Relaxed structures: F-43m BN(100) on Pa-3 RuSe2(100)

10 cells of BN(100) on 2 of RuSe2(100), with [02-1] along [011]; the film is strained by +4.3% and +4.3% in the plane and −2.1% along its normal. The learned potential PET-MAD placed the film on the substrate, for up to three pairs of terminations. DFT then relaxed up to 6 Å on each side of the interface, with the rest of the substrate held and the rest of the film rigid, and the same atoms of each slab alone.

The interface (80 B, 80 N, 32 Ru and 64 Se atoms), relaxed in r2SCAN+rVV10:
256
Lattice="5.9569 5.9569 0 -5.9569 5.9569 0 0 0 50.4" pbc="T T F"
Se -2.249 3.687 6.638
Se -0.731 6.66 6.64
Se 5.226 6.66 6.64
Se -2.249 9.644 6.638
Ru -0.069 2.888 7.46
Ru -2.91 5.866 7.462
Ru 3.046 5.866 7.462
Ru -0.069 8.845 7.46
Se 0.719 5.192 7.971
Se -3.697 8.173 7.97
Se 2.259 8.173 7.97
Se 0.719 11.149 7.971
Se -0.719 2.257 9.606
Se -2.257 5.235 9.607
Se 3.7 5.235 9.607
Se -0.718 8.213 9.606
Ru 0.002 0.006 10.301
Ru -2.975 2.984 10.3
Ru 2.982 2.984 10.3
Ru 0.002 5.963 10.301
Se 0.727 3.71 11.017
Se -3.704 6.691 11.018
Se 2.253 6.69 11.018
Se 0.727 9.667 11.017
Se -0.714 0.714 12.571
Se -2.264 3.692 12.571
Se 3.692 3.692 12.571
Se -0.714 6.671 12.571
Ru 0 2.978 13.285
Ru -2.978 5.957 13.285
Ru 2.978 5.957 13.285
Ru 0 8.935 13.285
Se 2.264 2.264 13.999
Se -5.243 5.243 13.999
Se 0.714 5.243 13.999
Se 2.264 8.221 13.999
Se -0.714 2.264 15.55
Se -2.264 5.243 15.55
Se 3.692 5.243 15.55
Se -0.714 8.221 15.55
Ru 0 0 16.264
Ru -2.978 2.978 16.264
Ru 2.978 2.978 16.264
Ru 0 5.957 16.264
Se 0.714 3.692 16.977
Se -3.692 6.671 16.977
Se 2.264 6.671 16.977
Se 0.714 9.649 16.977
Se -0.714 0.714 18.528
Se -2.264 3.692 18.528
Se 3.692 3.692 18.528
Se -0.714 6.671 18.528
Ru 0 2.978 19.242
Ru -2.978 5.957 19.242
Ru 2.978 5.957 19.242
Ru 0 8.935 19.242
Se 2.264 2.264 19.956
Se -5.243 5.243 19.956
Se 0.714 5.243 19.956
Se 2.264 8.221 19.956
Se -0.714 2.264 21.507
Se -2.264 5.243 21.507
Se 3.692 5.243 21.507
Se -0.714 8.221 21.507
Ru 0 0 22.221
Ru -2.978 2.978 22.221
Ru 2.978 2.978 22.221
Ru 0 5.957 22.221
Se 0.714 3.692 22.934
Se -3.692 6.671 22.934
Se 2.264 6.671 22.934
Se 0.714 9.649 22.934
Se -0.732 0.74 24.467
Se -2.256 3.708 24.491
Se 3.691 3.694 24.465
Se -0.712 6.657 24.48
Ru 0.001 2.998 25.201
Ru -2.986 5.949 25.226
Ru 2.974 5.946 25.164
Ru -0.017 8.93 25.184
Se 0.691 11.215 25.843
Se 2.252 2.293 25.928
Se 0.717 5.232 25.874
Se 2.288 8.213 25.888
Se 3.671 5.197 27.449
Se -0.83 8.156 27.45
Se -0.67 2.309 27.59
Se -2.227 5.162 27.573
Ru 5.932 5.935 27.987
Ru -0.069 5.972 28.198
Ru -3.037 8.855 28.175
Ru 2.99 8.845 28.315
Se 0.761 9.684 28.531
Se -3.813 6.665 28.673
Se 2.159 6.681 28.738
Se 0.69 4.011 29.258
B -1.838 3.111 30.139
B -0.58 6.579 30.168
B 2.863 5.638 30.326
B -4.139 7.656 30.395
B 0.501 10.159 30.429
N -0.617 3.561 30.714
N 3.033 8.58 30.84
N 0.6 1.306 30.943
N 1.807 4.833 30.871
N 4.044 6.025 30.925
N -1.751 6.128 30.903
N 0.468 7.257 30.923
N -3.08 8.432 30.887
N -4.33 4.855 30.962
N -0.661 9.687 30.997
B 3.543 7.25 31.739
B -0.02 2.422 31.759
B 2.351 3.65 31.774
B -3.644 3.744 31.757
B 4.682 4.867 31.804
B -1.294 5.016 31.786
B -4.838 6.038 31.801
B 1.088 6.149 31.787
B -2.385 7.257 31.755
B -0.08 8.452 31.782
N -1.251 1.913 32.633
N -2.424 4.31 32.638
N 2.314 6.699 32.648
N 1.123 3.1 32.657
N 3.499 4.272 32.687
N -0.048 5.456 32.656
N -3.614 6.653 32.679
N -1.258 7.877 32.689
N 1.156 9.038 32.677
N -0.08 11.459 32.702
B 1.736 1.896 33.548
B -1.839 3.107 33.537
B 0.539 4.28 33.544
B 2.914 5.473 33.549
B 1.728 7.878 33.548
B -0.651 0.704 33.558
B -3.037 5.496 33.553
B -0.661 6.689 33.562
B -1.851 9.053 33.558
B 0.535 10.247 33.554
N 0.537 1.312 34.435
N -0.655 3.695 34.435
N -4.229 4.886 34.435
N 1.728 4.886 34.435
N -1.846 6.077 34.435
N 4.111 6.077 34.435
N 0.537 7.269 34.435
N -3.037 8.46 34.435
N 2.919 8.46 34.435
N -0.655 9.651 34.435
B -0.059 2.503 35.319
B -3.633 3.695 35.319
B 2.324 3.695 35.319
B -1.25 4.886 35.319
B 4.707 4.886 35.319
B -4.824 6.077 35.319
B 1.132 6.077 35.319
B -2.442 7.269 35.319
B 3.515 7.269 35.319
B -0.059 8.46 35.319
N -1.25 1.907 36.202
N 1.132 3.099 36.202
N -2.442 4.29 36.202
N 3.515 4.29 36.202
N -0.059 5.482 36.202
N -3.633 6.673 36.202
N 2.324 6.673 36.202
N -1.25 7.864 36.202
N 1.132 9.056 36.202
N -0.059 11.438 36.202
B -0.655 0.716 37.086
B 1.728 1.907 37.086
B -1.846 3.099 37.086
B 0.537 4.29 37.086
B -3.037 5.482 37.086
B 2.919 5.482 37.086
B -0.655 6.673 37.086
B 1.728 7.864 37.086
B -1.846 9.056 37.086
B 0.537 10.247 37.086
N 0.537 1.312 37.97
N -0.655 3.695 37.97
N -4.229 4.886 37.97
N 1.728 4.886 37.97
N -1.846 6.077 37.97
N 4.111 6.077 37.97
N 0.537 7.269 37.97
N -3.037 8.46 37.97
N 2.919 8.46 37.97
N -0.655 9.651 37.97
B -0.059 2.503 38.854
B -3.633 3.695 38.854
B 2.324 3.695 38.854
B -1.25 4.886 38.854
B 4.707 4.886 38.854
B -4.824 6.077 38.854
B 1.132 6.077 38.854
B -2.442 7.269 38.854
B 3.515 7.269 38.854
B -0.059 8.46 38.854
N -1.25 1.907 39.737
N 1.132 3.099 39.737
N -2.442 4.29 39.737
N 3.515 4.29 39.737
N -0.059 5.482 39.737
N -3.633 6.673 39.737
N 2.324 6.673 39.737
N -1.25 7.864 39.737
N 1.132 9.056 39.737
N -0.059 11.438 39.737
B -0.655 0.717 40.609
B 1.728 1.907 40.608
B -1.846 3.099 40.608
B 0.537 4.291 40.609
B -3.037 5.483 40.609
B 2.92 5.482 40.608
B -0.654 6.673 40.608
B 1.728 7.865 40.609
B -1.846 9.057 40.609
B 0.537 10.247 40.608
N 0.554 1.321 41.495
N -0.674 3.685 41.495
N -4.249 4.877 41.495
N 1.746 4.895 41.495
N -1.829 6.086 41.495
N 4.091 6.068 41.495
N 0.517 7.259 41.495
N -3.057 8.451 41.495
N 2.937 8.469 41.495
N -0.637 9.66 41.495
B -0.06 2.503 42.39
B -3.634 3.695 42.39
B 2.323 3.696 42.39
B -1.251 4.887 42.39
B 4.705 4.886 42.39
B -4.825 6.079 42.39
B 1.131 6.077 42.39
B -2.443 7.269 42.39
B 3.514 7.27 42.39
B -0.06 8.461 42.39
N -1.234 1.866 43.267
N 1.11 3.139 43.271
N 3.532 4.249 43.267
N -2.464 4.33 43.271
N -0.042 5.44 43.267
N -3.616 6.632 43.267
N 2.301 6.713 43.271
N -1.273 7.904 43.271
N 1.149 9.015 43.267
N -0.081 11.478 43.271
B -0.658 0.716 43.618
B 0.533 4.29 43.618
B -3.041 5.482 43.618
B 1.725 7.864 43.618
B -1.849 9.056 43.618

The interface (80 B, 80 N, 32 Ru and 64 Se atoms), relaxed in r2SCAN+rVV10:
256
Lattice="5.9569 5.9569 0 -5.9569 5.9569 0 0 0 51.2" pbc="T T F"
Se -2.249 3.687 6.781
Se -0.731 6.66 6.783
Se 5.226 6.66 6.783
Se -2.249 9.644 6.781
Ru -0.069 2.888 7.603
Ru -2.91 5.866 7.605
Ru 3.046 5.866 7.605
Ru -0.069 8.845 7.603
Se 0.719 5.192 8.114
Se -3.697 8.173 8.113
Se 2.259 8.173 8.113
Se 0.719 11.149 8.114
Se -0.719 2.257 9.749
Se -2.257 5.235 9.749
Se 3.7 5.235 9.749
Se -0.718 8.213 9.749
Ru 0.002 0.006 10.443
Ru -2.975 2.984 10.443
Ru 2.982 2.984 10.443
Ru 0.002 5.963 10.443
Se 0.727 3.71 11.16
Se -3.704 6.691 11.161
Se 2.253 6.69 11.161
Se 0.727 9.667 11.16
Se -0.714 0.714 12.714
Se -2.264 3.692 12.714
Se 3.692 3.692 12.714
Se -0.714 6.671 12.714
Ru 0 2.978 13.428
Ru -2.978 5.957 13.428
Ru 2.978 5.957 13.428
Ru 0 8.935 13.428
Se 2.264 2.264 14.142
Se -5.243 5.243 14.142
Se 0.714 5.243 14.142
Se 2.264 8.221 14.142
Se -0.714 2.264 15.692
Se -2.264 5.243 15.692
Se 3.692 5.243 15.692
Se -0.714 8.221 15.692
Ru 0 0 16.406
Ru -2.978 2.978 16.406
Ru 2.978 2.978 16.406
Ru 0 5.957 16.406
Se 0.714 3.692 17.12
Se -3.692 6.671 17.12
Se 2.264 6.671 17.12
Se 0.714 9.649 17.12
Se -0.714 0.714 18.671
Se -2.264 3.692 18.671
Se 3.692 3.692 18.671
Se -0.714 6.671 18.671
Ru 0 2.978 19.385
Ru -2.978 5.957 19.385
Ru 2.978 5.957 19.385
Ru 0 8.935 19.385
Se 2.264 2.264 20.099
Se -5.243 5.243 20.099
Se 0.714 5.243 20.099
Se 2.264 8.221 20.099
Se -0.714 2.264 21.649
Se -2.264 5.243 21.649
Se 3.692 5.243 21.649
Se -0.714 8.221 21.649
Ru 0 0 22.363
Ru -2.978 2.978 22.363
Ru 2.978 2.978 22.363
Ru 0 5.957 22.363
Se 0.714 3.692 23.077
Se -3.692 6.671 23.077
Se 2.264 6.671 23.077
Se 0.714 9.649 23.077
Se -0.729 0.731 24.602
Se -2.253 3.677 24.61
Se 3.695 3.696 24.634
Se -0.707 6.645 24.622
Ru -2.981 5.921 25.311
Ru 2.989 5.954 25.334
Ru -0.014 8.915 25.337
Ru 0.021 2.982 25.363
Se 0.699 11.191 25.968
Se 0.742 5.258 26.084
Se -3.656 8.214 26.105
Se 2.266 8.186 26.078
Se -2.203 5.043 27.489
Se -0.689 2.195 27.59
Se -0.796 8.191 27.599
Se 3.665 5.349 27.672
Ru -5.81 5.941 28.171
Ru -0.099 5.861 28.291
Ru 3.01 3.036 28.4
Ru 2.978 8.784 28.382
Se 0.85 9.765 28.694
Se -3.574 6.556 28.942
Se 0.688 3.656 29.031
Se 1.629 6.968 29.489
N -2.015 2.292 30.241
N 2.803 4.452 30.219
N -1.028 5.769 30.239
N -4.935 6.964 30.308
N 0.097 9.319 30.295
B 2.271 5.627 30.844
B -4.101 5.969 31.006
B 0.754 8.186 30.986
B 0.795 2.127 31.12
B -2.615 3.214 31.112
B 3.155 3.504 31.134
B -0.466 4.8 31.102
B -1.476 6.727 31.137
B 4.306 7.272 31.155
B -0.291 10.295 31.23
N 1.994 2.78 31.93
N 0.82 5.162 31.902
N -2.806 6.404 31.907
N 3.274 6.354 31.893
N -0.386 7.544 31.932
N 2.021 8.746 31.917
N 0.787 11.124 31.927
N -0.402 1.677 32.005
N -1.576 4.02 31.953
N -1.55 9.911 31.989
B 0.203 0.426 32.845
B 1.399 4.014 32.799
B -2.195 5.179 32.821
B 3.812 5.19 32.831
B 0.246 6.353 32.807
B 2.594 7.548 32.81
B -3.362 7.565 32.818
B -0.967 8.71 32.849
B 1.431 9.918 32.815
B -0.975 2.837 32.877
N -2.175 2.208 33.723
N 0.221 3.407 33.724
N -3.367 4.586 33.706
N 2.605 4.593 33.704
N -0.985 5.776 33.707
N 4.988 5.777 33.718
N -4.549 6.966 33.713
N 1.416 6.96 33.701
N -2.169 8.15 33.715
N 0.227 9.332 33.716
B 0.81 2.2 34.597
B -2.764 3.392 34.597
B 3.193 3.392 34.597
B -0.381 4.583 34.597
B -3.955 5.774 34.597
B 2.002 5.774 34.597
B -1.572 6.966 34.597
B 4.385 6.966 34.597
B 0.81 8.157 34.597
B -0.381 10.54 34.597
N -0.381 1.605 35.481
N 2.002 2.796 35.481
N -1.572 3.987 35.481
N -5.146 5.179 35.481
N 0.811 5.179 35.481
N -2.764 6.37 35.481
N 3.193 6.37 35.481
N -0.381 7.561 35.481
N 2.002 8.753 35.481
N -1.572 9.944 35.481
B 0.215 0.413 36.365
B -0.977 2.796 36.365
B 1.406 3.987 36.365
B -2.168 5.179 36.365
B 3.789 5.179 36.365
B 0.215 6.37 36.365
B -3.359 7.561 36.365
B 2.597 7.561 36.365
B -0.977 8.753 36.365
B 1.406 9.944 36.365
N -2.168 2.2 37.248
N 0.215 3.392 37.248
N -3.359 4.583 37.248
N 2.598 4.583 37.248
N -0.977 5.774 37.248
N 4.98 5.774 37.248
N -4.551 6.966 37.248
N 1.406 6.966 37.248
N -2.168 8.157 37.248
N 0.215 9.348 37.248
B 0.81 2.2 38.132
B -2.764 3.392 38.132
B 3.193 3.392 38.132
B -0.381 4.583 38.132
B -3.955 5.774 38.132
B 2.002 5.774 38.132
B -1.572 6.966 38.132
B 4.385 6.966 38.132
B 0.81 8.157 38.132
B -0.381 10.54 38.132
N -0.381 1.605 39.016
N 2.002 2.796 39.016
N -1.572 3.987 39.016
N -5.146 5.179 39.016
N 0.811 5.179 39.016
N -2.764 6.37 39.016
N 3.193 6.37 39.016
N -0.381 7.561 39.016
N 2.002 8.753 39.016
N -1.572 9.944 39.016
B 0.215 0.413 39.9
B -0.977 2.796 39.9
B 1.406 3.987 39.9
B -2.168 5.179 39.9
B 3.789 5.179 39.9
B 0.215 6.37 39.9
B -3.359 7.561 39.9
B 2.597 7.561 39.9
B -0.977 8.753 39.9
B 1.406 9.944 39.9
N -2.17 2.199 40.778
N 0.214 3.391 40.789
N -3.36 4.582 40.789
N 2.596 4.582 40.778
N -0.979 5.774 40.778
N 4.979 5.774 40.789
N -4.553 6.965 40.778
N 1.405 6.965 40.789
N -2.169 8.156 40.789
N 0.213 9.348 40.778
B 0.821 2.176 41.654
B -2.753 3.368 41.654
B 3.179 3.416 41.653
B -0.395 4.607 41.653
B -3.969 5.799 41.653
B 2.012 5.75 41.654
B -1.562 6.942 41.654
B 4.371 6.99 41.653
B 0.797 8.181 41.653
B -0.37 10.516 41.654
N -0.383 1.605 42.556
N 1.999 2.795 42.556
N -1.575 3.986 42.556
N -5.15 5.178 42.556
N 0.808 5.179 42.556
N -2.766 6.37 42.556
N 3.19 6.369 42.556
N -0.384 7.56 42.556
N 2 8.753 42.556
N -1.575 9.944 42.556
B -0.069 0.272 43.356
B -0.7 2.937 43.356
B 1.122 3.846 43.356
B -2.452 5.037 43.356
B 4.065 5.319 43.356
B 0.491 6.511 43.356
B 2.314 7.42 43.356
B -3.083 7.702 43.356
B -1.26 8.611 43.356
B 1.682 10.085 43.356
N 0.21 3.393 44.275
N -3.364 4.585 44.275
N 4.975 5.776 44.275
N 1.401 6.968 44.275
N -2.173 8.159 44.275

The strained slab of F-43m BN(100) alone (80 B and 80 N atoms), relaxed in r2SCAN+rVV10:
160
Lattice="5.9569 5.9569 0 -5.9569 5.9569 0 0 0 28" pbc="T T F"
N -2.076 2.168 6.98
N 2.689 4.545 6.975
N -0.883 5.737 6.974
N -4.459 6.93 6.978
N 0.302 9.313 6.976
B 1.042 1.886 7.87
B -2.533 3.079 7.87
B 3.142 3.635 7.867
B -0.426 4.827 7.865
B 2.233 5.458 7.867
B -4.002 6.02 7.869
B -1.341 6.646 7.864
B 4.332 7.212 7.872
B 0.759 8.402 7.87
B -0.151 10.224 7.87
N -0.291 1.569 8.683
N 2.094 2.761 8.684
N -1.476 3.95 8.682
N -5.052 5.142 8.683
N 0.902 5.144 8.684
N -2.671 6.336 8.684
N 3.282 6.333 8.686
N -0.292 7.522 8.684
N 2.091 8.72 8.684
N -1.483 9.907 8.684
B 0.286 0.367 9.577
B -0.866 2.768 9.583
B 1.477 3.941 9.577
B -2.097 5.132 9.577
B 3.897 5.151 9.583
B 0.326 6.342 9.584
B -3.252 7.535 9.581
B 2.669 7.518 9.579
B -0.908 8.705 9.581
B 1.512 9.917 9.585
N -2.079 2.161 10.467
N 0.308 3.355 10.468
N -3.268 4.545 10.467
N 2.684 4.544 10.466
N -0.889 5.735 10.467
N 5.072 5.739 10.466
N -4.463 6.927 10.466
N 1.502 6.929 10.47
N -2.077 8.12 10.469
N 0.301 9.31 10.466
B 0.9 2.162 11.351
B -2.674 3.353 11.351
B 3.283 3.354 11.351
B -0.291 4.545 11.351
B -3.865 5.736 11.351
B 2.091 5.736 11.351
B -1.483 6.928 11.351
B 4.474 6.928 11.351
B 0.9 8.119 11.351
B -0.291 10.502 11.351
N -0.291 1.567 12.235
N 2.091 2.758 12.235
N -1.483 3.949 12.235
N -5.057 5.141 12.235
N 0.9 5.141 12.235
N -2.674 6.332 12.235
N 3.283 6.332 12.235
N -0.291 7.523 12.235
N 2.091 8.715 12.235
N -1.483 9.906 12.235
B 0.304 0.375 13.118
B -0.887 2.758 13.118
B 1.496 3.949 13.118
B -2.078 5.141 13.118
B 3.878 5.141 13.118
B 0.304 6.332 13.118
B -3.27 7.523 13.118
B 2.687 7.523 13.118
B -0.887 8.715 13.118
B 1.496 9.906 13.118
N -2.079 2.162 14.002
N 0.304 3.353 14.002
N -3.27 4.545 14.002
N 2.687 4.545 14.002
N -0.887 5.736 14.002
N 5.07 5.736 14.002
N -4.461 6.928 14.002
N 1.496 6.928 14.002
N -2.079 8.119 14.002
N 0.304 9.31 14.002
B 0.9 2.162 14.886
B -2.674 3.353 14.886
B 3.283 3.354 14.886
B -0.291 4.545 14.886
B -3.865 5.736 14.886
B 2.091 5.736 14.886
B -1.483 6.928 14.886
B 4.474 6.928 14.886
B 0.9 8.119 14.886
B -0.291 10.502 14.886
N -0.291 1.567 15.769
N 2.091 2.758 15.769
N -1.483 3.949 15.769
N -5.057 5.141 15.769
N 0.9 5.141 15.769
N -2.674 6.332 15.769
N 3.283 6.332 15.769
N -0.291 7.523 15.769
N 2.091 8.715 15.769
N -1.483 9.906 15.769
B 0.304 0.375 16.653
B -0.887 2.758 16.653
B 1.496 3.949 16.653
B -2.078 5.141 16.653
B 3.878 5.141 16.653
B 0.304 6.332 16.653
B -3.27 7.523 16.653
B 2.687 7.523 16.653
B -0.887 8.715 16.653
B 1.496 9.906 16.653
N -2.08 2.161 17.531
N 0.303 3.353 17.542
N -3.271 4.544 17.542
N 2.685 4.544 17.531
N -0.889 5.736 17.531
N 5.069 5.736 17.542
N -4.463 6.927 17.531
N 1.495 6.927 17.542
N -2.079 8.118 17.542
N 0.302 9.31 17.531
B 0.911 2.138 18.407
B -2.664 3.33 18.407
B 3.269 3.378 18.407
B -0.305 4.569 18.407
B 2.102 5.713 18.407
B -3.879 5.761 18.407
B -1.472 6.904 18.407
B 4.46 6.952 18.407
B 0.886 8.143 18.407
B -0.281 10.478 18.407
N -0.294 1.567 19.31
N 2.088 2.757 19.31
N -1.486 3.948 19.31
N -5.06 5.139 19.31
N 0.898 5.141 19.31
N -2.676 6.332 19.31
N 3.28 6.331 19.31
N -0.295 7.522 19.31
N 2.089 8.715 19.31
N -1.485 9.906 19.31
B 0.02 0.234 20.109
B -0.611 2.898 20.109
B 1.212 3.808 20.109
B -2.362 4.999 20.109
B 4.155 5.281 20.109
B 0.581 6.473 20.109
B 2.403 7.382 20.109
B -2.994 7.664 20.109
B -1.171 8.573 20.109
B 1.772 10.047 20.109
N 0.299 3.356 21.029
N -3.275 4.547 21.029
N 5.065 5.738 21.029
N 1.491 6.93 21.029
N -2.083 8.121 21.029
